Relaxed structures from a DFT study of an N dangling bond (backed by three Ga) near the interface of Si3N4 on the polar faces of GaN

They can include metastable forms and reference structures, such as a clean host or a free molecule. Learned potentials proposed many of the starting structures, and made any amorphous part.

A reaction's end (Ga75H21N146Si50), relaxed in r2SCAN:
292
Lattice="11.4786 0 0 -0.4415 11.4701 0 -0.2932 -0.2245 23.9293" pbc="T T T"
H 7.245 10.302 0.021
N 10.161 1.232 0.443
N 0.033 6.63 0.544
N 9.184 4.405 0.686
N 1.686 0.433 0.839
N 6.993 1.966 0.795
N 3.839 2.714 0.839
N 0.762 3.567 0.836
N 6.132 4.981 0.764
N 2.167 8.857 0.829
N 10.539 9.636 0.781
N 4.303 11.091 0.781
N 3.058 5.777 0.862
N 8.304 7.356 0.926
N 5.265 8.079 0.892
N 7.418 10.405 1.01
Ga 8.738 2.499 1.25
Ga 10.135 7.84 1.346
Ga 9.233 10.973 1.316
Ga 6.529 0.274 1.446
Ga 0.403 1.679 1.358
Ga 5.692 3.172 1.407
Ga 10.951 4.875 1.418
Ga 4.752 6.262 1.412
Ga 1.785 7.03 1.364
Ga 0.842 10.183 1.384
Ga 3.372 0.902 1.454
Ga 2.584 4.087 1.464
Ga 7.846 5.561 1.459
Ga 3.917 9.339 1.49
Ga 6.999 8.615 1.557
N 0.356 1.742 3.335
N 8.796 2.505 3.268
N 10.968 4.833 3.338
N 1.693 7.09 3.349
N 10.106 7.847 3.309
N 9.22 10.938 3.296
N 6.533 0.198 3.399
N 3.474 0.949 3.404
N 5.654 3.261 3.367
N 2.57 4.003 3.406
N 7.875 5.55 3.379
N 4.815 6.317 3.382
N 3.91 9.365 3.409
N 0.815 10.124 3.358
N 7.002 8.613 3.461
Ga 1.681 0.451 3.986
Ga 10.092 1.238 3.99
Ga 7.013 1.997 3.958
Ga 3.901 2.735 4.027
Ga 0.803 3.51 3.996
Ga 9.211 4.268 3.981
Ga 6.102 5.03 4.019
Ga 3.024 5.807 3.982
Ga -0.052 6.603 4.014
Ga 8.352 7.336 4.015
Ga 2.122 8.863 4.019
Ga 10.531 9.648 3.974
Ga 7.456 10.428 4.004
Ga 5.229 8.084 4.056
Ga 4.344 11.158 4.054
N 7.008 1.988 5.929
N 9.215 4.275 5.932
N 3.022 5.806 5.946
N 10.529 9.648 5.934
N 1.687 0.458 5.959
N 10.093 1.224 5.954
N 3.902 2.744 5.977
N 0.809 3.511 5.952
N 6.115 5.033 5.96
N -0.066 6.583 5.961
N 8.344 7.345 5.956
N 5.227 8.096 5.989
N 2.13 8.876 5.968
N 7.454 10.415 5.956
N 4.343 11.16 5.997
Ga 6.56 0.209 6.597
Ga 3.446 0.966 6.62
Ga 0.38 1.732 6.623
Ga 8.763 2.493 6.585
Ga 5.673 3.244 6.591
Ga 2.577 4.024 6.599
Ga 10.98 4.789 6.59
Ga 7.884 5.553 6.562
Ga 4.784 6.3 6.598
Ga 1.712 7.086 6.592
Ga 10.103 7.879 6.6
Ga 7.004 8.626 6.575
Ga 3.894 9.372 6.611
Ga 0.809 10.152 6.619
Ga 9.216 10.912 6.608
N 8.759 2.497 8.537
N 5.667 3.238 8.542
N 10.993 4.791 8.542
N 7.88 5.566 8.499
N 4.789 6.289 8.545
N 1.718 7.089 8.534
N 10.11 7.905 8.549
N 6.997 8.628 8.518
N 3.892 9.357 8.55
N 6.548 0.195 8.559
N 3.446 0.968 8.575
N 0.389 1.728 8.596
N 2.578 4.019 8.557
N 0.817 10.149 8.591
N 9.215 10.91 8.569
Ga 9.206 4.301 9.127
Ga -0.053 6.602 9.138
Ga 8.335 7.355 9.12
Ga 5.235 8.083 9.139
Ga 10.087 1.228 9.195
Ga 6.994 1.98 9.187
Ga 3.898 2.751 9.216
Ga 0.834 3.515 9.241
Ga 6.129 5.018 9.156
Ga 3.014 5.801 9.198
Ga 2.134 8.86 9.222
Ga 7.444 10.398 9.186
Ga 4.318 11.142 9.175
Ga 1.707 0.443 9.283
Ga 10.546 9.68 9.283
N 8.346 7.377 11.035
N 10.064 1.243 11.135
N 9.199 4.341 11.051
N 6.142 4.985 11.107
N 3.006 5.802 11.144
N -0.058 6.635 11.057
N 5.247 8.047 11.075
N 4.278 11.094 11.111
N 6.994 1.961 11.155
N 3.897 2.757 11.171
N 0.828 3.527 11.239
N 2.146 8.833 11.179
N 7.431 10.394 11.155
N 1.719 0.429 11.266
N 10.555 9.743 11.316
Ga 6.477 0.155 11.714
Ga 8.775 2.565 11.697
Ga 10.961 4.868 11.652
Ga 7.872 5.623 11.715
Ga 4.798 6.252 11.704
Ga 10.093 7.898 11.731
Ga 6.999 8.587 11.702
Ga 3.933 9.283 11.749
Ga 5.669 3.218 11.774
Ga 1.676 7.051 11.816
Ga 3.491 0.965 11.863
Ga 0.351 1.712 11.853
Ga 2.604 4.052 11.923
Ga 9.128 11 11.867
Ga 0.93 10.104 12.01
H 3.769 1.119 13.444
H 0.208 1.52 13.39
N 6.103 -0.012 13.545
N 8.947 2.948 13.549
N 10.794 5.198 13.585
N 8.082 5.774 13.632
N 5.013 6.099 13.6
N 9.998 7.818 13.629
N 6.984 8.28 13.592
N 1.403 7.123 13.739
N 4.06 8.677 13.742
N 2.952 4.271 13.798
N 9.027 -0.012 13.931
N 5.58 3.13 13.863
H -0.014 4.533 14.003
N 1.568 9.811 13.959
H 6.552 3.378 14.086
Si 9.151 4.57 14.081
Si 8.402 7.417 14.148
H 4.264 9.615 14.124
Si 5.496 7.606 14.194
Si -0.217 6.834 14.264
Si 4.558 4.644 14.354
H 0.446 2.655 14.45
Si 2.385 8.332 14.481
H 9.325 10.961 14.48
Si 5.596 1.321 14.571
Si 6.96 11.166 14.616
Si 8.835 1.709 14.709
N 0.551 3.394 15.151
N 7.255 1.366 15.275
Si 2.175 3.899 15.266
Si 0.894 10.592 15.252
N 1.52 0.799 15.504
N 9.204 4.323 15.748
N 10.669 10.637 15.678
N 3.367 2.73 15.847
N 4.655 0.449 15.902
N 10.096 1.83 15.908
N 5.694 7.642 15.905
N 8.47 7.853 15.856
N 6.59 10.166 15.926
N -0.386 6.784 16.015
N 4.71 4.825 16.086
Si 10.613 3.454 16.173
N 2.805 8.035 16.169
Si -0.104 0.798 16.281
Si 3.02 1.168 16.278
H 9.044 5.113 16.36
N 1.954 5.248 16.396
Si 7.039 8.581 16.442
Si 9.806 7.579 16.898
Si 4.376 7.92 16.901
N 1.289 10.021 16.895
Si 5.272 10.857 16.917
Si 4.539 3.333 16.979
H 6.423 2.051 17.062
Si 3.449 5.386 17.201
Si 0.502 5.746 17.152
Si -0.363 10.191 17.299
N 4.249 9.569 17.53
N 11.074 4.202 17.613
Si 2.512 9.16 17.602
N 5.696 2.352 17.718
H 6.812 6.038 17.838
N 2.593 1.343 17.927
N 10.304 8.909 17.941
N -0.144 0.309 18.004
N 9.398 6.428 18.088
N 4.065 6.69 18.101
N 6.856 0.112 18.172
N 3.497 3.993 18.197
N 7.087 8.759 18.154
H 2.048 0.602 18.34
H 8.745 2.13 18.649
N 0.607 6.74 18.589
Si 7.928 5.983 18.795
Si 2.672 2.723 18.935
Si 7.373 10.352 18.881
N 9.644 2.197 19.121
Si 10.063 3.878 19.052
Si 5.916 1.266 19.151
N 8.356 4.418 19.336
N 2.109 8.843 19.337
Si 10.364 0.677 19.42
Si 10.568 6.504 19.373
N 8.98 10.664 19.505
Si 10.112 9.288 19.645
Si 6.504 8.117 19.721
Si 4.278 6.269 19.825
Si 1.607 7.261 19.943
N 4.979 -0.073 19.952
N 1.297 3.02 19.964
N 3.812 2.294 20.122
N 10.929 4.969 20.076
N 5.43 4.894 20.167
N 7.5 6.853 20.249
N 2.567 5.853 20.273
N 9.901 7.763 20.319
N 4.896 7.916 20.274
N 6.641 9.747 20.319
N 6.401 2.466 20.369
Si 7.117 4.03 20.437
N 2.144 0.313 20.509
Si 1.125 4.646 20.613
N -0.026 9.882 20.598
Si 1.719 10.057 20.584
Si 3.777 0.734 20.797
Si 4.896 3.361 20.756
Si 4.782 9.73 20.805
N 10.989 0.929 21.136
Si 1.131 1.591 21.055
H -0.386 10.695 21.116
Si 8.696 7.366 21.472
H 0.166 8.227 21.524
N 0.707 7.363 21.564
N 3.139 9.87 21.678
Si 7.262 10.089 21.918
N 8.364 0.28 22.148
N 7.365 4.296 22.175
N 0.775 4.825 22.322
N 8.207 8.741 22.322
N 4.518 3.632 22.414
N 9.548 6.021 22.364
N 5.531 10.141 22.406
H 7.564 0.819 22.5
N 4.079 0.934 22.473
Si 9.804 1.254 22.5
N 1.676 2.296 22.538
N 10.122 3.03 22.52
H 5.497 6.117 22.563
Si -0.161 6.234 22.65
Si 8.97 4.392 22.838
Si 5.788 4.719 22.943
Si 3.429 2.401 23.047
Si 0.382 3.348 23.043
Si 4.052 10.823 22.96
H 1.932 8.631 23.736
H 10.173 9.396 23.689
H 7.957 7.285 23.844
H 5.01 7.909 23.801

A reaction's end (Ga75H21N146Si50), relaxed in r2SCAN:
292
Lattice="11.4786 0 0 -0.4415 11.4701 0 -0.2932 -0.2245 23.9293" pbc="T T T"
H 7.158 10.345 0.022
N 10.161 1.234 0.439
N 0.032 6.631 0.53
N 9.18 4.409 0.688
N 1.685 0.429 0.84
N 6.994 1.961 0.789
N 3.842 2.713 0.841
N 0.762 3.568 0.837
N 6.133 4.983 0.765
N 2.163 8.861 0.84
N 10.541 9.638 0.784
N 4.301 11.09 0.784
N 3.054 5.779 0.862
N 8.306 7.378 0.876
N 5.256 8.079 0.9
N 7.41 10.398 0.999
Ga 8.73 2.517 1.26
Ga 10.071 7.824 1.327
Ga 9.228 10.974 1.315
Ga 0.405 1.68 1.362
Ga 5.702 3.18 1.41
Ga 10.946 4.883 1.417
Ga 7.861 5.646 1.428
Ga 4.752 6.262 1.416
Ga 1.777 7.031 1.366
Ga 0.839 10.182 1.408
Ga 6.53 0.275 1.466
Ga 3.369 0.904 1.462
Ga 2.585 4.09 1.467
Ga 7.031 8.564 1.54
Ga 3.918 9.333 1.5
N 0.354 1.744 3.336
N 8.795 2.506 3.27
N 10.968 4.836 3.337
N 10.118 7.856 3.317
N 9.217 10.94 3.29
N 6.53 0.202 3.408
N 3.472 0.951 3.408
N 5.654 3.26 3.368
N 2.569 4.003 3.408
N 7.872 5.544 3.377
N 4.813 6.317 3.386
N 1.694 7.091 3.352
N 3.906 9.368 3.416
N 0.816 10.13 3.372
N 6.992 8.623 3.464
Ga 1.68 0.455 3.994
Ga 10.089 1.237 3.989
Ga 7.012 2.001 3.965
Ga 3.902 2.738 4.028
Ga 0.8 3.514 3.996
Ga 9.205 4.276 3.975
Ga 6.109 5.034 4.013
Ga 3.025 5.809 3.983
Ga -0.054 6.609 4.014
Ga 8.351 7.338 3.986
Ga 2.12 8.862 4.024
Ga 10.528 9.645 3.974
Ga 7.452 10.423 4.002
Ga 5.231 8.086 4.054
Ga 4.341 11.158 4.059
N 7.007 1.99 5.934
N 9.216 4.276 5.932
N 3.02 5.807 5.949
N 8.343 7.347 5.946
N 10.528 9.653 5.938
N 1.687 0.461 5.965
N 10.092 1.226 5.954
N 3.902 2.745 5.979
N 0.808 3.512 5.953
N 6.113 5.034 5.961
N -0.065 6.584 5.964
N 5.224 8.097 5.992
N 2.128 8.877 5.973
N 7.454 10.418 5.958
N 4.341 11.162 6.002
Ga 6.56 0.21 6.597
Ga 3.446 0.969 6.622
Ga 0.378 1.735 6.623
Ga 8.763 2.497 6.583
Ga 5.673 3.248 6.591
Ga 2.575 4.026 6.598
Ga 10.978 4.791 6.588
Ga 7.885 5.559 6.553
Ga 4.784 6.301 6.596
Ga 1.71 7.087 6.593
Ga 10.099 7.879 6.592
Ga 7.006 8.624 6.566
Ga 3.894 9.371 6.611
Ga 0.807 10.153 6.62
Ga 9.214 10.914 6.608
N 8.759 2.499 8.538
N 5.667 3.239 8.544
N 10.992 4.792 8.543
N 7.88 5.568 8.496
N 4.788 6.29 8.546
N 1.717 7.09 8.537
N 10.109 7.907 8.547
N 6.997 8.629 8.516
N 6.547 0.196 8.561
N 3.445 0.97 8.579
N 0.389 1.73 8.598
N 2.576 4.021 8.559
N 3.892 9.359 8.553
N 0.817 10.152 8.594
N 9.214 10.912 8.57
Ga 9.204 4.303 9.124
Ga -0.055 6.604 9.134
Ga 8.334 7.356 9.115
Ga 5.235 8.084 9.136
Ga 10.086 1.23 9.194
Ga 6.993 1.98 9.185
Ga 3.897 2.753 9.214
Ga 0.832 3.517 9.239
Ga 6.13 5.02 9.152
Ga 3.013 5.802 9.196
Ga 2.134 8.861 9.22
Ga 7.443 10.398 9.182
Ga 4.318 11.143 9.173
Ga 1.707 0.446 9.283
Ga 10.545 9.681 9.278
N 8.345 7.378 11.034
N 10.064 1.244 11.136
N 9.198 4.341 11.051
N 6.143 4.987 11.106
N 3.005 5.803 11.144
N -0.059 6.637 11.057
N 5.247 8.048 11.075
N 4.277 11.095 11.112
N 6.994 1.96 11.156
N 3.896 2.759 11.173
N 0.828 3.529 11.24
N 2.146 8.834 11.18
N 7.431 10.394 11.154
N 1.72 0.432 11.271
N 10.555 9.744 11.316
Ga 10.96 4.869 11.648
Ga 6.478 0.154 11.711
Ga 8.774 2.565 11.695
Ga 7.872 5.624 11.711
Ga 4.798 6.252 11.7
Ga 10.092 7.899 11.728
Ga 6.999 8.588 11.7
Ga 3.933 9.283 11.746
Ga 5.67 3.22 11.77
Ga 1.675 7.051 11.813
Ga 3.494 0.967 11.86
Ga 0.351 1.714 11.853
Ga 2.603 4.054 11.921
Ga 9.128 11 11.861
Ga 0.929 10.105 12.005
H 3.8 1.128 13.447
H 0.199 1.523 13.39
N 6.103 -0.021 13.543
N 8.945 2.947 13.55
N 10.793 5.199 13.584
N 8.082 5.774 13.631
N 5.013 6.098 13.599
N 9.997 7.819 13.629
N 6.984 8.281 13.593
N 1.403 7.122 13.739
N 4.059 8.676 13.743
N 2.952 4.269 13.798
N 9.024 -0.011 13.932
N 5.58 3.131 13.861
H -0.013 4.535 14
N 1.569 9.81 13.96
H 6.552 3.376 14.086
Si 9.149 4.57 14.078
Si 8.401 7.416 14.145
H 4.265 9.615 14.121
Si 5.496 7.606 14.191
Si -0.218 6.834 14.261
H 0.447 2.656 14.445
Si 4.559 4.642 14.35
Si 2.385 8.331 14.478
H 9.322 10.96 14.477
Si 5.585 1.316 14.559
Si 6.958 11.166 14.615
Si 8.83 1.707 14.707
N 0.552 3.392 15.15
N 7.248 1.365 15.272
Si 2.176 3.898 15.264
Si 0.893 10.59 15.251
N 1.517 0.797 15.504
N 9.204 4.325 15.746
N 10.668 10.635 15.679
N 3.367 2.727 15.846
N 4.652 0.443 15.9
N 10.092 1.829 15.909
N 5.694 7.64 15.904
N 8.469 7.851 15.857
N 6.592 10.167 15.929
N -0.387 6.784 16.014
N 4.712 4.821 16.084
Si 10.613 3.453 16.168
N 2.804 8.034 16.17
Si -0.106 0.797 16.277
Si 3.019 1.165 16.276
H 9.051 5.118 16.353
N 1.955 5.247 16.398
Si 7.038 8.58 16.438
Si 9.806 7.577 16.895
Si 4.375 7.917 16.898
N 1.289 10.021 16.897
Si 5.27 10.854 16.915
Si 4.541 3.329 16.975
H 6.421 2.042 17.056
Si 3.452 5.382 17.199
Si 0.502 5.747 17.15
Si -0.362 10.191 17.297
N 4.251 9.566 17.531
N 11.074 4.203 17.609
Si 2.513 9.159 17.6
N 5.697 2.345 17.715
H 6.811 6.032 17.823
N 2.591 1.337 17.924
N 10.303 8.909 17.942
N -0.146 0.307 18.004
N 9.398 6.433 18.094
N 4.07 6.686 18.1
N 6.855 0.106 18.179
N 3.499 3.99 18.194
N 7.088 8.757 18.155
H 2.039 0.6 18.335
H 8.755 2.128 18.641
N 0.605 6.748 18.587
Si 7.926 5.969 18.78
Si 2.677 2.716 18.931
Si 7.381 10.351 18.879
Si 10.068 3.878 19.048
N 9.648 2.197 19.123
Si 5.91 1.265 19.15
N 8.358 4.413 19.334
N 2.114 8.842 19.338
Si 10.371 0.68 19.423
Si 10.571 6.508 19.376
N 8.985 10.665 19.52
Si 10.116 9.291 19.64
Si 6.502 8.115 19.712
Si 4.279 6.257 19.821
Si 1.61 7.258 19.94
N 4.98 -0.092 19.956
N 1.308 3.015 19.965
N 3.833 2.279 20.102
N 10.937 4.969 20.069
N 5.432 4.886 20.157
N 7.488 6.838 20.24
N 2.569 5.849 20.266
N 9.88 7.772 20.327
N 4.898 7.917 20.272
N 6.676 9.732 20.329
N 6.407 2.457 20.369
Si 7.122 4.019 20.44
N 2.145 0.308 20.51
Si 1.13 4.641 20.612
N -0.027 9.877 20.602
Si 1.718 10.053 20.586
Si 3.78 0.728 20.794
Si 4.901 3.355 20.756
Si 4.758 9.715 20.804
N 10.992 0.926 21.14
Si 1.135 1.589 21.06
H -0.385 10.699 21.109
Si 8.694 7.273 21.447
N 0.703 7.356 21.55
H 0.168 8.223 21.517
N 3.133 9.86 21.687
Si 7.206 10.153 21.915
N 8.358 0.289 22.165
N 7.365 4.296 22.172
N 0.782 4.821 22.317
N 9.56 6.002 22.338
N 8.146 8.704 22.328
N 4.519 3.628 22.409
N 5.517 10.147 22.401
N 4.076 0.932 22.469
Si 9.816 1.263 22.516
N 1.679 2.293 22.539
N 10.125 3.032 22.516
H 5.484 6.111 22.549
H 7.579 0.827 22.575
Si -0.149 6.228 22.655
Si 8.964 4.385 22.852
Si 0.386 3.349 23.048
Si 5.786 4.723 22.952
Si 4.032 10.825 22.971
Si 3.432 2.402 23.053
H 8.093 8.38 23.306
H 1.926 8.64 23.747
H 10.265 9.431 23.693
H 5 7.891 23.81

A reaction's end (Ga75H21N146Si50), relaxed in HSE06:
292
Lattice="11.4786 0 0 -0.4415 11.4701 0 -0.2932 -0.2245 23.9293" pbc="T T T"
H 7.245 10.3 0.022
N 10.162 1.232 0.444
N 0.03 6.63 0.537
N 9.185 4.405 0.682
N 6.995 1.965 0.815
N 3.84 2.714 0.835
N 0.763 3.567 0.832
N 6.133 4.981 0.76
N 2.167 8.858 0.836
N 10.539 9.637 0.79
N 4.305 11.088 0.774
N 1.686 0.433 0.858
N 3.057 5.777 0.882
N 8.307 7.358 0.927
N 5.266 8.079 0.899
N 7.418 10.402 1.009
Ga 8.74 2.5 1.252
Ga 9.232 10.973 1.319
Ga 6.53 0.271 1.448
Ga 0.404 1.682 1.359
Ga 5.692 3.174 1.408
Ga 10.953 4.875 1.412
Ga 4.754 6.262 1.416
Ga 1.781 7.03 1.366
Ga 10.136 7.841 1.351
Ga 0.841 10.183 1.394
Ga 3.377 0.902 1.452
Ga 2.583 4.083 1.464
Ga 7.847 5.562 1.455
Ga 3.918 9.338 1.493
Ga 7 8.615 1.562
N 0.355 1.743 3.337
N 8.798 2.505 3.27
N 10.968 4.833 3.334
N 10.106 7.846 3.313
N 9.22 10.938 3.299
N 6.533 0.195 3.402
N 3.476 0.948 3.404
N 5.654 3.261 3.369
N 2.57 4 3.407
N 7.876 5.55 3.377
N 4.817 6.317 3.386
N 1.691 7.09 3.352
N 3.91 9.364 3.412
N 0.814 10.123 3.366
N 7.003 8.612 3.465
Ga 1.683 0.452 3.984
Ga 10.092 1.237 3.992
Ga 7.013 1.996 3.955
Ga 3.901 2.734 4.027
Ga 0.802 3.51 3.996
Ga 9.212 4.268 3.98
Ga 6.103 5.03 4.02
Ga 3.024 5.806 3.978
Ga -0.052 6.601 4.016
Ga 8.352 7.334 4.017
Ga 2.122 8.861 4.022
Ga 10.53 9.647 3.977
Ga 7.456 10.427 4.008
Ga 5.229 8.083 4.058
Ga 4.344 11.157 4.056
N 7.007 1.986 5.929
N 9.215 4.274 5.932
N 3.022 5.804 5.945
N 10.528 9.646 5.937
N 1.688 0.457 5.959
N 10.093 1.223 5.956
N 3.902 2.742 5.977
N 0.808 3.51 5.953
N 6.116 5.032 5.961
N -0.067 6.582 5.962
N 8.343 7.343 5.958
N 5.227 8.095 5.992
N 2.13 8.874 5.97
N 7.454 10.413 5.96
N 4.343 11.158 5.999
Ga 6.56 0.208 6.598
Ga 3.446 0.964 6.62
Ga 0.38 1.731 6.621
Ga 8.763 2.492 6.584
Ga 5.674 3.243 6.59
Ga 2.577 4.023 6.597
Ga 10.979 4.788 6.59
Ga 7.884 5.552 6.564
Ga 4.784 6.298 6.598
Ga 1.712 7.084 6.592
Ga 10.103 7.877 6.601
Ga 7.004 8.624 6.577
Ga 3.895 9.37 6.612
Ga 0.809 10.15 6.618
Ga 9.216 10.91 6.61
N 8.758 2.496 8.537
N 5.667 3.236 8.542
N 10.992 4.789 8.542
N 7.88 5.564 8.501
N 4.788 6.287 8.546
N 1.717 7.086 8.535
N 6.997 8.626 8.521
N 6.548 0.193 8.56
N 3.446 0.965 8.576
N 0.389 1.727 8.594
N 2.578 4.018 8.556
N 10.108 7.902 8.551
N 3.892 9.355 8.552
N 0.816 10.146 8.59
N 9.214 10.908 8.571
Ga 9.205 4.299 9.128
Ga -0.054 6.599 9.138
Ga 8.334 7.352 9.121
Ga 5.234 8.08 9.141
Ga 10.086 1.227 9.192
Ga 6.993 1.978 9.187
Ga 3.897 2.749 9.214
Ga 0.834 3.513 9.238
Ga 6.128 5.015 9.156
Ga 3.013 5.799 9.199
Ga 2.133 8.857 9.22
Ga 7.443 10.396 9.188
Ga 4.32 11.139 9.176
Ga 1.707 0.44 9.279
Ga 10.546 9.677 9.283
N 8.344 7.374 11.036
N 10.063 1.241 11.133
N 9.199 4.337 11.052
N 6.142 4.98 11.108
N 3.006 5.801 11.145
N -0.06 6.632 11.059
N 5.246 8.042 11.078
N 4.281 11.088 11.113
N 6.993 1.959 11.155
N 3.896 2.755 11.169
N 0.83 3.527 11.234
N 2.145 8.83 11.178
N 7.429 10.391 11.159
N 1.717 0.424 11.258
N 10.553 9.739 11.317
Ga 6.476 0.155 11.717
Ga 8.774 2.562 11.697
Ga 10.961 4.865 11.652
Ga 7.872 5.619 11.715
Ga 4.798 6.246 11.707
Ga 10.09 7.893 11.732
Ga 6.998 8.582 11.705
Ga 3.931 9.277 11.747
Ga 0.354 1.71 11.843
Ga 5.666 3.214 11.773
Ga 1.674 7.05 11.816
Ga 3.49 0.959 11.858
Ga 2.606 4.051 11.921
Ga 9.128 10.999 11.862
Ga 0.929 10.102 12.005
H 3.742 1.109 13.443
H 0.214 1.518 13.387
N 8.947 2.946 13.549
N 6.109 0.009 13.552
N 10.798 5.193 13.586
N 8.086 5.767 13.631
N 5.017 6.088 13.603
N 9.992 7.809 13.629
N 6.981 8.268 13.594
N 1.396 7.127 13.739
N 4.056 8.669 13.741
N 2.949 4.272 13.8
N 9.026 -0.004 13.938
N 5.576 3.123 13.872
H -0.015 4.53 14.008
N 1.565 9.81 13.959
H 6.546 3.377 14.09
Si 9.157 4.567 14.077
Si 8.398 7.407 14.15
H 4.264 9.602 14.125
Si 5.493 7.597 14.193
Si -0.222 6.83 14.263
Si 4.552 4.637 14.36
H 0.457 2.652 14.463
Si 2.381 8.333 14.48
H 9.323 10.971 14.487
Si 5.61 1.333 14.585
Si 6.962 11.178 14.623
Si 8.842 1.713 14.713
N 0.557 3.395 15.157
N 7.263 1.372 15.288
Si 2.178 3.907 15.271
Si 0.899 10.593 15.255
N 1.526 0.799 15.51
N 9.209 4.319 15.743
N 10.677 10.644 15.677
N 3.369 2.738 15.847
N 4.661 0.463 15.903
N 10.107 1.833 15.907
N 5.692 7.642 15.904
N 8.466 7.849 15.856
N 6.589 10.17 15.926
N -0.392 6.78 16.012
N 4.701 4.826 16.09
Si 10.618 3.456 16.171
N 2.805 8.037 16.17
Si -0.094 0.8 16.282
Si 3.025 1.175 16.279
H 9.047 5.106 16.356
N 1.949 5.25 16.403
Si 7.036 8.583 16.436
Si 9.804 7.577 16.896
Si 4.377 7.924 16.899
N 1.289 10.022 16.894
Si 5.274 10.862 16.917
Si 4.532 3.336 16.984
H 6.412 2.045 17.065
Si 3.443 5.389 17.204
Si 0.492 5.746 17.153
Si -0.362 10.193 17.297
N 4.246 9.574 17.52
N 11.069 4.21 17.612
Si 2.512 9.159 17.596
N 5.686 2.349 17.718
H 6.812 6.047 17.842
N 2.592 1.353 17.925
N 10.302 8.909 17.934
N -0.141 0.309 18.002
N 9.402 6.427 18.089
N 4.063 6.695 18.1
N 6.844 0.116 18.173
N 3.499 3.999 18.204
N 7.083 8.765 18.15
H 2.046 0.612 18.336
N 0.604 6.744 18.585
H 8.739 2.141 18.686
Si 7.931 5.988 18.797
Si 2.678 2.724 18.939
Si 7.368 10.357 18.875
Si 10.065 3.887 19.049
N 9.655 2.205 19.119
Si 5.901 1.273 19.151
N 8.358 4.424 19.34
N 2.112 8.842 19.33
Si 10.368 0.681 19.418
Si 10.57 6.51 19.374
N 8.979 10.67 19.494
Si 10.109 9.294 19.634
Si 6.504 8.121 19.715
Si 4.278 6.273 19.821
Si 1.604 7.262 19.933
N 4.981 -0.073 19.952
N 1.307 3.027 19.968
N 3.823 2.285 20.117
N 10.934 4.975 20.074
N 5.428 4.899 20.176
N 7.5 6.856 20.247
N 2.565 5.858 20.268
N 9.897 7.771 20.315
N 4.897 7.922 20.267
N 6.642 9.75 20.314
N 6.401 2.476 20.362
Si 7.112 4.043 20.436
N 2.142 0.316 20.502
Si 1.129 4.655 20.61
N -0.024 9.886 20.582
Si 1.721 10.059 20.571
Si 3.776 0.725 20.799
Si 4.899 3.359 20.756
Si 4.785 9.736 20.798
N 10.994 0.932 21.136
Si 1.135 1.598 21.051
H -0.381 10.698 21.098
N 0.696 7.358 21.545
Si 8.693 7.369 21.467
H 0.151 8.218 21.494
N 3.143 9.884 21.664
Si 7.265 10.087 21.912
N 8.374 0.274 22.151
N 7.365 4.298 22.173
N 0.775 4.826 22.319
N 8.201 8.737 22.319
N 4.519 3.627 22.412
N 9.546 6.022 22.358
N 5.533 10.144 22.397
H 7.572 0.817 22.486
N 4.075 0.933 22.473
Si 9.81 1.253 22.504
N 1.678 2.299 22.536
N 10.123 3.028 22.523
H 5.49 6.113 22.561
Si -0.167 6.231 22.64
Si 8.971 4.392 22.836
Si 5.787 4.716 22.938
Si 3.429 2.401 23.043
Si 0.381 3.349 23.04
Si 4.056 10.824 22.953
H 1.929 8.635 23.746
H 10.175 9.396 23.701
H 7.964 7.293 23.848
H 5.013 7.908 23.811
